Relaxed surfaces of NbTiS4 (P2/m)

Miller indices refer to the conventional cell with roughly a = 5.9 Å, b = 3.4 Å, c = 5.8 Å, beta = 90.1°. A slab's termination, or an adsorbate's site, needn't be the most stable one. Unless it was free, the lattice is the bulk crystal's, which may come from another functional.

A (001) slab (3 Nb, 12 S and 3 Ti atoms), relaxed in r2SCAN+rVV10:
18
Lattice="3.3821 0 0 0 5.8762 0 0 0 29.4414" pbc="T T F"
S 0 1.991 7.414
S 1.691 4.877 7.38
Nb 0 0.011 8.872
Ti 1.691 2.949 8.871
S 0 3.908 10.323
S 1.691 1.021 10.36
S 1.691 4.89 13.23
S 0 2.003 13.267
Nb 0 0.023 14.721
Ti 1.691 2.962 14.721
S 1.691 1.033 16.211
S 0 3.92 16.174
S 0 2.015 19.118
S 1.691 4.902 19.081
Nb 0 0.036 20.569
Ti 1.691 2.974 20.57
S 0 3.932 22.027
S 1.691 1.046 22.062
